Relaxed structures from a DFT study of interstitial As in HfZrO4 (P-1)

They can include metastable forms and reference structures, such as a clean host or a free molecule. Learned potentials proposed many of the starting structures, and made any amorphous part.

A periodic cell (AsHf12O48Zr12, charge +2, atomic moments summing to 0.8 μB), relaxed in r2SCAN:
73
Lattice="-6.0065 5.1987 -5.2178 -6.0416 -5.2094 -5.2139 -3.3502 0.0228 10.493" pbc="T T T"
O -8.481 -0.939 -7.025
Zr -10.173 0.168 -6.739
Hf -7.335 -2.454 -6.336
Hf -7.323 2.779 -6.337
O -9.041 1.72 -6.027
O -10.983 -1.306 -5.375
O -6.289 -3.954 -5.084
O -11.322 1.255 -5.069
O -6.22 1.268 -5.137
O -8.188 -1.739 -4.408
O -8.032 3.416 -4.408
Hf -9.747 2.357 -4.097
Zr -12.098 -0.217 -3.689
Zr -6.825 -0.127 -3.703
Zr -6.802 4.885 -3.734
O -8.612 0.831 -3.423
O -10.527 -1.359 -2.754
O -5.289 3.789 -2.75
As -8.031 -2.691 -2.734
O -5.294 -1.385 -2.697
O -5.706 -3.95 -2.464
O -10.946 1.339 -2.477
O -5.813 1.333 -2.535
O -12.778 -0.883 -1.77
O -2.476 -0.886 -1.797
O -7.64 4.319 -1.829
O -7.601 -0.824 -1.729
Zr -14.499 0.199 -1.482
Zr -9.395 0.221 -1.492
Zr -4.2 0.194 -1.545
Hf -6.525 2.796 -1.137
Hf -6.247 -2.439 -0.971
O -8.143 -3.558 -0.796
O -3.086 1.75 -0.808
O -8.23 1.76 -0.824
O -9.993 -1.322 -0.126
O -4.804 -1.28 -0.064
O -5.475 1.213 0.048
O -10.498 1.245 0.139
O -12.305 -1.772 0.821
O -7.175 -1.814 0.809
O -7.192 3.421 0.81
Hf -4.084 2.39 0.936
Hf -8.95 -2.83 1.098
Hf -8.918 2.358 1.117
Zr -6.052 -0.27 1.543
Zr -11.12 -0.248 1.537
O -2.614 0.848 1.727
O -7.794 -4.339 1.815
O -12.835 0.839 1.825
O -7.767 0.822 1.795
O -9.537 -1.395 2.524
O -4.42 -1.381 2.526
O -9.545 3.828 2.519
O -4.937 1.323 2.684
O -10.091 -3.863 2.754
O -10.046 1.33 2.76
O -6.736 -0.904 3.452
Zr -3.414 0.098 3.735
Zr -8.469 0.194 3.732
Hf -5.565 2.801 4.128
Hf -5.594 -2.434 4.168
O -7.264 1.721 4.415
O -7.32 -3.474 4.456
O -4.014 -1.317 5.139
O -9.083 3.914 5.132
O -9.177 -1.286 5.179
O -4.453 1.246 5.322
O -6.322 -1.762 6.067
Hf -7.974 2.388 6.316
Hf -8.013 -2.84 6.367
Zr -5.124 -0.241 6.764
O -6.854 0.855 7.04

A periodic cell (AsHf12O48Zr12, charge -1), relaxed in r2SCAN:
73
Lattice="-6.0065 5.1987 -5.2178 -6.0416 -5.2094 -5.2139 -3.3502 0.0228 10.493" pbc="T T T"
O -8.603 -0.907 -7.042
Zr -10.278 0.216 -6.706
Hf -7.574 -2.501 -6.372
Hf -7.333 2.785 -6.3
O -9.082 1.738 -6.016
O -10.934 -1.303 -5.319
O -6.327 1.259 -5.167
O -6.285 -4.028 -5.065
O -11.389 1.294 -5.079
O -8.236 -1.714 -4.465
O -8.15 3.508 -4.436
Hf -9.832 2.398 -4.119
Hf -9.858 -2.865 -4.022
Zr -6.939 -0.263 -3.81
Zr -12.046 -0.222 -3.695
O -8.63 0.918 -3.436
O -5.339 -1.367 -2.78
O -10.468 -1.342 -2.699
O -5.357 3.817 -2.706
O -5.862 -3.873 -2.477
O -5.763 1.3 -2.523
O -10.932 1.392 -2.465
O -7.684 -0.928 -1.939
O -12.745 -0.887 -1.807
O -2.519 -0.881 -1.836
O -7.664 4.269 -1.757
Zr -9.352 0.25 -1.522
Zr -4.21 0.266 -1.497
Zr -14.438 0.183 -1.387
Hf -6.468 -2.347 -1.15
Hf -6.449 2.802 -1.065
Hf -11.558 -2.333 -1.046
O -8.134 1.692 -0.753
O -8.1 -3.504 -0.726
O -2.962 1.467 -0.452
O -4.897 -1.277 -0.112
O -10.038 -1.201 -0.129
O -10.499 1.326 0.119
O -5.382 1.29 0.137
O -7.307 -1.526 0.539
O -12.427 -1.607 0.739
O -7.211 3.478 0.818
Hf -8.942 2.404 1.12
Hf -8.802 -2.742 1.15
Zr -6.056 -0.26 1.516
Zr -11.226 -0.17 1.485
Zr -0.926 -0.251 1.551
O -7.699 -4.278 1.862
O -12.951 0.871 1.885
O -7.749 0.899 1.864
O -2.591 0.933 1.987
O -9.731 -1.345 2.427
O -4.49 -1.298 2.554
O -9.494 3.839 2.594
O -10.129 1.375 2.719
O -4.96 1.344 2.816
O -9.904 -3.845 2.865
O -7.078 -1.403 2.986
Zr -8.624 0.06 3.595
Zr -3.338 0.248 3.823
Hf -5.629 -2.335 4.176
O -7.293 1.82 4.428
O -7.245 -3.554 4.553
O -9.339 -1.439 5.042
O -3.975 -1.26 5.201
O -9.125 3.886 5.197
As -6.883 -0.002 5.373
O -4.326 1.436 5.457
O -6.33 -1.85 6.161
Hf -8.128 -2.867 6.358
Hf -7.984 2.372 6.379
Zr -4.981 -0.044 6.942
O -6.445 1.586 7.634

A periodic cell (AsHf12O48Zr12, charge -1), relaxed in r2SCAN:
73
Lattice="-6.0065 5.1987 -5.2178 -6.0416 -5.2094 -5.2139 -3.3502 0.0228 10.493" pbc="T T T"
O -8.458 -0.832 -7.043
Zr -10.208 0.198 -6.671
Hf -7.39 2.825 -6.36
O -8.988 1.6 -5.897
O -10.922 -1.287 -5.293
O -6.251 1.348 -5.154
O -6.058 -3.72 -4.984
O -11.383 1.249 -5.043
O -8.156 -1.63 -4.478
O -8.076 3.435 -4.441
Hf -9.809 -2.804 -4.125
Hf -9.839 2.371 -4.129
Zr -6.977 -0.153 -3.774
Zr -12.068 -0.21 -3.645
O -8.658 0.931 -3.349
O -8.451 -3.933 -3.064
O -5.512 -1.328 -2.796
O -10.475 -1.353 -2.708
O -5.259 3.863 -2.678
O -10.942 1.376 -2.475
O -5.894 1.404 -2.543
O -5.723 -3.833 -2.382
O -2.964 -1.65 -2.396
O -7.706 -0.896 -1.801
O -7.634 4.326 -1.814
O -12.776 -0.876 -1.728
Zr -4.412 0.089 -1.658
Zr -9.368 0.249 -1.471
Zr -14.49 0.292 -1.357
Hf -6.569 -2.415 -1.08
Hf -6.443 2.844 -1.079
O -3.014 1.92 -0.912
O -8.155 1.746 -0.764
O -8.139 -3.58 -0.577
As -2.371 0.08 -0.311
O -5.014 -1.375 -0.166
O -10.027 -1.269 -0.087
O -10.485 1.324 0.146
O -5.355 1.295 0.071
O -7.29 -1.68 0.791
O -7.227 3.534 0.806
O -12.326 -1.729 0.864
Hf -8.926 2.435 1.107
Hf -8.947 -2.822 1.179
Zr -11.14 -0.194 1.541
Zr -6.034 -0.204 1.458
Zr -0.784 -0.042 1.627
O -7.705 0.969 1.807
O -7.738 -4.262 1.95
O -12.833 0.91 1.867
O -9.537 -1.291 2.521
O -4.401 -1.296 2.45
O -9.598 3.915 2.563
O -10.015 1.399 2.739
O -4.912 1.356 2.722
O -10.049 -3.773 2.814
O -6.771 -0.891 3.285
Zr -8.435 0.288 3.716
Zr -3.339 0.278 3.75
Hf -5.55 -2.31 4.077
Hf -10.609 -2.263 4.187
Hf -5.547 2.836 4.171
O -7.175 -3.453 4.506
O -7.232 1.738 4.485
O -3.977 -1.266 5.129
O -9.115 -1.132 5.127
O -9.025 3.977 5.215
O -4.48 1.297 5.385
O -6.394 -1.422 5.714
Hf -7.813 -2.658 6.438
Hf -8.046 2.452 6.351
Zr -5.169 -0.233 6.807
O -6.868 0.899 7.11

A periodic cell (AsHf12O48Zr12, charge -3), relaxed in r2SCAN:
73
Lattice="-6.0065 5.1987 -5.2178 -6.0416 -5.2094 -5.2139 -3.3502 0.0228 10.493" pbc="T T T"
O -8.409 -0.695 -6.82
Zr -10.223 0.25 -6.702
Hf -7.331 -2.443 -6.278
O -9.111 1.847 -6.032
O -10.879 -1.288 -5.339
O -6.37 1.26 -5.202
O -11.337 1.301 -5.087
O -6.189 -3.94 -5.019
O -8.072 -1.742 -4.356
O -8.111 3.511 -4.436
Hf -9.804 -2.824 -4.08
Hf -9.78 2.412 -4.12
Zr -12 -0.254 -3.744
Zr -6.823 -0.226 -3.715
O -8.619 0.886 -3.434
O -5.337 3.905 -2.752
O -5.386 -1.459 -2.652
O -10.399 -1.325 -2.688
O -10.922 1.355 -2.471
O -5.924 1.424 -2.513
O -5.842 -3.878 -2.438
O -12.795 -1.098 -2.068
O -2.543 -0.846 -1.887
O -7.618 -0.859 -1.757
O -7.638 4.305 -1.817
Zr -4.208 0.318 -1.668
Zr -9.346 0.203 -1.497
Zr -14.29 0.131 -1.406
Hf -6.456 2.84 -1.091
Hf -6.447 -2.372 -1.036
O -8.159 1.73 -0.8
O -8.126 -3.477 -0.732
O -2.931 1.589 -0.575
O -10.016 -1.321 -0.051
O -4.889 -1.196 -0.118
O -10.458 1.23 0.135
O -5.36 1.342 0.102
O -12.733 -0.995 0.313
O -7.234 3.516 0.715
O -7.189 -1.722 0.871
Hf -8.933 2.381 1.095
Hf -8.913 -2.833 1.197
Zr -5.996 -0.176 1.519
Zr -0.894 -0.189 1.514
Zr -11.209 -0.293 1.594
O -7.616 -4.3 1.83
O -7.715 0.917 1.828
O -2.572 0.938 1.903
O -12.838 0.978 1.964
O -4.423 -1.333 2.488
O -9.577 3.853 2.476
O -9.429 -1.282 2.563
O -10.044 1.38 2.727
O -4.921 1.386 2.742
O -9.717 -3.88 2.923
O -6.685 -0.826 3.495
Zr -3.318 0.234 3.731
Zr -8.477 0.216 3.76
Hf -5.547 -2.393 4.15
Hf -10.722 2.843 4.098
Hf -5.596 2.862 4.256
O -7.324 1.817 4.415
O -7.234 -3.473 4.476
O -3.984 -1.321 5.083
O -9.242 3.927 5.087
O -9.108 -1.309 5.16
O -4.325 1.188 5.29
O -6.249 -1.836 6.055
Hf -8.157 2.452 6.254
Hf -8.025 -2.799 6.396
Zr -5.192 -0.219 6.719
O -7.515 0.366 6.681
As -5.907 2.276 7.212

A periodic cell (AsHf12O48Zr12, charge -3), relaxed in r2SCAN:
73
Lattice="-6.0065 5.1987 -5.2178 -6.0416 -5.2094 -5.2139 -3.3502 0.0228 10.493" pbc="T T T"
O -8.539 -0.824 -7.042
Zr -10.274 0.241 -6.799
Hf -7.377 -2.379 -6.364
Hf -7.308 2.756 -6.292
O -9.009 1.628 -5.863
O -10.912 -1.222 -5.314
O -6.366 -3.953 -5.164
O -11.396 1.314 -5.09
O -6.176 1.264 -5.007
O -8.119 -1.707 -4.405
O -8.049 3.437 -4.354
Hf -9.796 -2.799 -4.098
Hf -9.793 2.381 -4.079
Zr -12.034 -0.183 -3.664
Zr -6.903 -0.198 -3.692
Zr -6.835 4.963 -3.704
O -8.608 0.908 -3.349
O -10.447 -1.341 -2.71
O -5.332 -1.309 -2.731
O -5.369 3.741 -2.645
O -5.916 -3.793 -2.491
O -10.937 1.387 -2.462
O -5.822 1.317 -2.426
O -7.641 -0.895 -1.809
O -12.708 -0.822 -1.704
O -7.59 4.348 -1.749
O -2.365 -0.678 -1.583
Zr -9.341 0.221 -1.487
Zr -4.185 0.254 -1.471
Zr -14.504 0.219 -1.443
Hf -6.47 -2.367 -1.08
Hf -6.439 2.814 -1.028
O -8.173 -3.471 -0.791
O -3.078 1.857 -0.798
O -8.104 1.723 -0.74
O -10.004 -1.318 -0.109
O -4.856 -1.29 -0.115
O -10.324 1.166 0.068
O -5.305 1.303 0.14
O -7.249 -1.686 0.716
O -12.275 -1.817 0.865
O -7.172 3.481 0.878
Hf -8.947 -2.803 1.113
Hf -8.901 2.37 1.206
Zr -5.973 -0.251 1.481
Zr -11.21 -0.189 1.544
O -13.429 0.395 1.595
O -7.733 -4.275 1.849
O -7.593 0.904 1.841
O -2.594 0.88 1.784
As -11.834 2.373 1.899
O -9.581 -1.344 2.51
O -4.356 -1.31 2.515
O -9.388 3.928 2.581
O -10.057 -3.814 2.749
O -4.895 1.362 2.763
O -9.686 1.315 2.951
O -6.764 -1.126 3.137
Zr -3.323 0.21 3.736
Zr -8.232 0.115 3.836
Hf -5.526 2.821 4.176
Hf -5.605 -2.342 4.305
O -7.329 -3.403 4.466
O -7.215 1.748 4.488
O -9.242 -1.292 5.124
O -3.949 -1.288 5.148
O -9.083 3.908 5.182
O -4.429 1.258 5.366
O -6.708 -0.916 5.493
Hf -8.154 -2.759 6.303
Hf -8.003 2.405 6.401
Zr -5.174 -0.258 6.81
O -6.807 0.995 7.202

A periodic cell (AsHf12O48Zr12, charge +4, atomic moments summing to 0.9 μB), relaxed in r2SCAN:
73
Lattice="-6.0065 5.1987 -5.2178 -6.0416 -5.2094 -5.2139 -3.3502 0.0228 10.493" pbc="T T T"
O -8.501 -0.852 -6.972
Zr -10.255 0.222 -6.723
Hf -7.326 -2.376 -6.275
Hf -7.316 2.807 -6.301
O -9.069 1.779 -6.07
O -10.889 -1.271 -5.326
O -6.226 -3.943 -5.115
O -11.388 1.305 -5.06
O -6.25 1.281 -5.091
O -8.036 -1.741 -4.382
O -8.047 3.457 -4.41
Hf -9.715 2.398 -4.178
Hf -9.741 -2.776 -4.136
Hf -4.804 -2.833 -4.051
Zr -11.936 -0.314 -3.716
Zr -6.871 -0.194 -3.674
O -8.612 0.885 -3.394
O -10.425 -1.368 -2.698
O -5.316 -1.363 -2.692
O -5.322 3.864 -2.7
O -5.866 -3.838 -2.47
O -10.935 1.269 -2.519
O -5.807 1.365 -2.477
O -12.745 -0.836 -1.759
O -7.669 4.305 -1.783
O -7.617 -0.865 -1.725
O -2.431 -0.797 -1.725
Zr -9.299 0.235 -1.504
Zr -4.208 0.242 -1.492
Zr -14.501 0.141 -1.419
Hf -6.438 -2.38 -1.064
Hf -6.446 2.824 -1.096
O -2.989 1.768 -0.81
O -8.198 -3.451 -0.746
O -8.178 1.746 -0.704
O -10.029 -1.205 -0.052
O -4.925 -1.218 -0.133
O -5.312 1.369 0.097
O -10.518 1.368 0.255
O -7.174 3.494 0.84
O -12.308 -1.769 0.89
Hf -9.082 -2.752 1.031
O -7.175 -1.752 0.973
Hf -8.784 2.386 1.23
Zr -0.887 -0.229 1.53
Zr -5.917 -0.006 1.485
Zr -11.195 -0.23 1.646
O -12.929 0.855 1.813
O -2.629 0.866 1.815
O -7.653 -4.141 1.928
O -7.712 0.858 1.871
O -4.577 -1.409 2.379
O -9.535 -1.36 2.571
O -9.479 3.895 2.585
Hf -6.471 -2.649 2.681
O -4.918 1.378 2.739
O -10.021 -3.825 2.755
O -10.02 1.378 2.792
O -6.721 -0.833 3.529
Zr -3.323 0.254 3.693
Zr -8.483 0.253 3.81
Hf -5.587 2.842 4.175
O -7.3 1.803 4.447
O -7.261 -3.354 4.463
As -5.385 -2.373 4.977
O -9.078 -1.263 5.203
O -9.087 3.935 5.192
O -4.015 -1.264 5.257
O -4.491 1.292 5.346
O -6.264 -1.806 6.334
Hf -8.03 2.423 6.375
Zr -5.096 -0.052 6.927
O -6.873 0.863 7.048

A periodic cell (AsHf24O96Zr24, charge -3), relaxed in r2SCAN:
145
Lattice="4.2063 -10.4216 -5.2528 -4.2767 -10.3946 5.2606 -6.9153 -0.0147 -10.4522" pbc="T T T"
Zr -3.576 -10.653 -14.192
O -2.174 -11.924 -13.079
O -2.555 -9.057 -12.944
O -4.384 -11.303 -12.238
O -4.321 -6.071 -12.238
Zr -0.882 -10.169 -12.108
Hf -3.146 -7.621 -11.558
Hf -3.188 -12.834 -11.533
O -4.93 -13.889 -11.26
O -4.893 -8.665 -11.278
O -6.777 -16.864 -10.567
O -6.743 -11.702 -10.554
O -1.592 -11.697 -10.567
O -6.708 -6.491 -10.576
O -2.097 -9.136 -10.344
O -3.973 -17.209 -9.8
O -3.932 -12.161 -9.64
O -3.9 -6.979 -9.646
Hf -5.561 -18.441 -9.367
Hf -5.628 -8.043 -9.379
Hf -5.504 -2.773 -9.368
Hf -5.653 -13.234 -9.348
Hf -0.521 -8.089 -9.329
Zr -2.736 -15.838 -8.982
Zr -2.713 -10.655 -8.967
Zr -2.708 -5.46 -8.954
Zr -7.88 -15.844 -8.922
Zr -7.868 -10.654 -8.923
Zr -7.825 -5.402 -8.949
O -4.468 -14.726 -8.653
O -4.454 -9.546 -8.679
O -4.476 -4.437 -8.689
O 0.721 -9.499 -8.526
O -6.31 -16.962 -7.951
O -1.134 -11.778 -7.969
O -6.265 -6.595 -7.971
O -6.241 -11.763 -7.946
O -1.131 -6.579 -7.945
O -6.776 -14.254 -7.706
O -1.648 -14.266 -7.742
O -6.765 -9.074 -7.726
O -1.639 -9.08 -7.716
O -6.748 -3.915 -7.7
O -8.571 -11.354 -7.062
O 1.633 -11.347 -7.063
O -8.543 -6.013 -7.058
O -3.456 -16.487 -7.037
O -3.428 -11.281 -7.028
O -3.42 -6.096 -7.022
Zr -5.188 -15.428 -6.753
Zr -5.163 -10.175 -6.755
Zr -5.158 -4.988 -6.758
Zr -0.039 -10.198 -6.722
Hf -2.498 -18.151 -6.407
Hf -7.411 -7.559 -6.356
Hf -7.363 -12.811 -6.254
Hf -2.291 -12.814 -6.322
Hf -2.246 -7.592 -6.316
O -9.21 -8.46 -6.188
O -3.998 -13.871 -6.052
O -3.967 -3.455 -6.062
O -9.132 -13.809 -6.012
O -3.955 -8.669 -6.044
O 1.142 -8.672 -6.011
O -3.928 -19.365 -5.684
O -0.786 -16.963 -5.401
O -5.799 -6.469 -5.366
O -5.838 -16.961 -5.335
O -0.727 -11.719 -5.34
O -5.746 -11.64 -5.348
O -0.687 -6.484 -5.342
O -6.236 -14.455 -5.15
O -1.232 -14.383 -5.124
O -6.277 -9.071 -5.11
O -1.169 -9.142 -5.106
O -6.28 -3.915 -5.101
O -1.156 -3.933 -5.125
O -3.115 -17.355 -4.47
O -3.03 -12.181 -4.41
O 2.019 -12.16 -4.422
O -2.996 -6.943 -4.427
O 2.085 -6.904 -4.439
O -2.996 -1.738 -4.442
As -9.205 -10.565 -4.32
O -7.687 -12.607 -4.221
Hf 0.357 -13.255 -4.142
Hf -4.78 -13.241 -4.138
Hf -4.703 -8.012 -4.144
Hf 0.409 -8.03 -4.135
Hf -4.712 -2.796 -4.145
Zr -1.89 -15.898 -3.754
Zr -1.833 -10.655 -3.713
Zr -1.817 -5.421 -3.704
Zr -6.825 -10.568 -3.643
O 1.539 -14.747 -3.456
O -3.593 -14.745 -3.433
O -3.526 -9.544 -3.447
O 1.573 -9.53 -3.436
O -3.553 -4.333 -3.438
O -0.279 -16.975 -2.761
O -8.236 -8.645 -2.774
O -5.393 -6.568 -2.785
O -5.284 -11.815 -2.674
O -0.256 -11.784 -2.724
O -0.234 -6.551 -2.724
O -0.788 -19.462 -2.51
O -5.893 -14.29 -2.482
O -0.769 -14.276 -2.496
O -5.717 -9.08 -2.463
O -0.74 -9.048 -2.502
O -0.738 -3.864 -2.51
O -2.603 -16.517 -1.823
O -2.522 -11.289 -1.786
O -7.615 -11.247 -1.77
O -2.566 -6.103 -1.808
Zr -4.294 -15.393 -1.509
Zr 0.823 -15.401 -1.534
Zr -4.235 -10.204 -1.471
Zr 0.852 -10.194 -1.531
Zr -4.333 -5.04 -1.513
Zr 0.869 -4.953 -1.513
Hf -1.384 -18.019 -1.071
Hf -6.507 -12.794 -1.09
Hf -1.374 -12.813 -1.082
Hf -1.361 -7.583 -1.081
Hf -1.439 -2.427 -1.105
O -3.104 -13.881 -0.796
O -3.058 -8.679 -0.791
O -3.131 -3.533 -0.778
O -0.03 -1.323 -0.207
O -4.944 -11.699 -0.098
O -0.439 -19.463 0.099
O -0.316 -14.317 0.133
O -5.395 -9.157 0.135
O -0.283 -9.125 0.115
O -0.24 -3.919 0.106
O -2.156 -12.144 0.793
O -2.13 -6.926 0.801
Hf -3.87 -13.207 1.104
Hf -3.852 -8.023 1.093
Zr -6.084 -10.614 1.548
O -2.692 -14.704 1.834
O -2.68 -9.547 1.788
O -4.521 -11.752 2.485
Zr -3.39 -10.183 3.759

A periodic cell (AsHf24O96Zr24, charge -1), relaxed in r2SCAN:
145
Lattice="4.2063 -10.4216 -5.2528 -4.2767 -10.3946 5.2606 -6.9153 -0.0147 -10.4522" pbc="T T T"
Zr -3.612 -10.667 -14.187
O -2.508 -9.185 -12.947
O -4.319 -11.236 -12.305
O -4.308 -6.089 -12.241
Zr -0.914 -10.249 -11.977
Hf -3.175 -12.778 -11.588
O -5.001 -13.633 -11.452
Hf -3.148 -7.65 -11.535
O -4.891 -8.677 -11.263
O -6.728 -16.963 -10.558
O -1.575 -11.709 -10.574
O -6.787 -11.627 -10.584
O -6.707 -6.495 -10.555
O -6.684 -1.313 -10.564
O -2.045 -9.148 -10.345
O -3.99 -11.97 -9.795
O -3.892 -6.963 -9.646
As -4.941 -15.585 -9.467
Hf -5.707 -13.072 -9.45
Hf -0.479 -8.027 -9.392
Hf -5.599 -2.853 -9.365
Hf -5.63 -18.57 -9.321
Hf -5.622 -8.023 -9.346
Zr -2.691 -5.448 -8.957
Zr -7.792 -15.832 -8.898
Zr -2.554 -15.825 -8.896
Zr -7.895 -10.606 -8.925
Zr -2.716 -10.639 -8.947
Zr -7.827 -5.453 -8.914
O 0.678 -9.566 -8.698
O -4.434 -4.359 -8.661
O -4.435 -9.509 -8.631
O -4.194 -14.136 -8.459
O -1.14 -11.788 -7.974
O -6.302 -11.734 -7.965
O -1.108 -6.58 -7.969
O -6.383 -17.19 -7.859
O -6.234 -6.574 -7.935
O -6.237 -1.418 -7.94
O -1.553 -14.285 -7.709
O -6.79 -14.243 -7.695
O -6.766 -9.062 -7.705
O -1.611 -9.065 -7.731
O -6.748 -3.883 -7.709
O -3.387 -16.444 -7.013
O -8.592 -11.294 -7
O -3.455 -11.335 -7.048
O 1.7 -11.3 -7.04
O -8.556 -6.123 -7.002
O -3.412 -6.092 -7.021
Zr -5.155 -15.401 -6.779
Zr -0.033 -10.203 -6.761
Zr -5.166 -10.205 -6.745
Zr -5.149 -4.992 -6.739
Hf -2.283 -18.021 -6.321
Hf -7.411 -12.812 -6.295
Hf -2.282 -12.828 -6.311
Hf -7.401 -7.639 -6.258
Hf -2.25 -7.607 -6.32
O -4.018 -19.073 -6.061
O 1.16 -8.676 -6.064
O -9.135 -13.875 -6.007
O -9.131 -8.7 -6.026
O -3.952 -8.694 -6.03
O -3.937 -3.478 -6.031
O -3.945 -13.945 -5.931
O -0.704 -11.707 -5.36
O -0.679 -6.497 -5.351
O -5.832 -16.893 -5.317
O -0.71 -16.902 -5.329
O -5.824 -11.731 -5.34
O -5.79 -6.483 -5.31
O -6.318 -14.346 -5.099
O -1.163 -14.349 -5.112
O -6.242 -9.206 -5.119
O -1.152 -9.142 -5.122
O -6.258 -3.898 -5.105
O -1.141 -3.944 -5.114
O -3.029 -17.372 -4.417
O -8.137 -12.196 -4.383
O 2.112 -12.175 -4.437
O -3.023 -12.148 -4.421
O -2.994 -6.968 -4.413
O 2.139 -6.936 -4.444
O -2.968 -1.757 -4.41
O -7.956 -7.337 -4.285
Hf 0.427 -8.012 -4.162
Hf -4.739 -13.257 -4.125
Hf 0.393 -13.239 -4.138
Hf -4.718 -8.053 -4.135
Hf -4.679 -2.815 -4.131
Zr -1.835 -15.839 -3.699
Zr -6.939 -10.673 -3.691
Zr -1.823 -10.636 -3.717
Zr -1.8 -5.443 -3.712
O 1.557 -14.769 -3.454
O 1.57 -9.536 -3.471
O -3.564 -14.75 -3.395
O -8.745 -9.709 -3.424
O -3.555 -9.541 -3.425
O -3.526 -4.355 -3.432
O -0.259 -16.964 -2.716
O -5.362 -11.782 -2.709
O -0.248 -11.764 -2.745
O -5.276 -6.623 -2.672
O -0.211 -6.57 -2.734
O -0.78 -19.462 -2.494
O -5.878 -14.269 -2.476
O -0.761 -14.252 -2.524
O -5.878 -9.081 -2.486
O -0.729 -9.05 -2.501
O -0.707 -3.856 -2.502
O -2.563 -16.488 -1.781
O -2.559 -11.261 -1.801
O -2.497 -6.074 -1.778
O -7.652 -11.297 -1.747
Zr -4.291 -15.395 -1.496
Zr 0.863 -15.348 -1.502
Zr -4.279 -10.184 -1.501
Zr 0.856 -10.168 -1.545
Zr -4.217 -4.993 -1.473
Zr 0.889 -4.996 -1.533
Hf -1.39 -17.992 -1.07
Hf -6.49 -12.808 -1.055
Hf -1.405 -12.8 -1.107
Hf -1.353 -7.601 -1.074
Hf -1.334 -2.402 -1.083
O -3.141 -13.838 -0.814
O -3.088 -8.659 -0.794
O -3.052 -3.464 -0.793
O -4.942 -11.676 -0.086
O -0.312 -19.564 0.123
O -0.431 -14.246 0.072
O -5.409 -9.118 0.136
O -0.284 -9.099 0.13
O -0.255 -3.935 0.118
O -2.159 -12.115 0.81
O -2.116 -6.947 0.821
Hf -3.837 -13.229 1.114
Hf -3.845 -7.996 1.112
Zr -6.063 -10.62 1.549
O -2.663 -14.729 1.812
O -2.696 -9.521 1.814
O -4.487 -11.762 2.526
Zr -3.41 -10.194 3.734
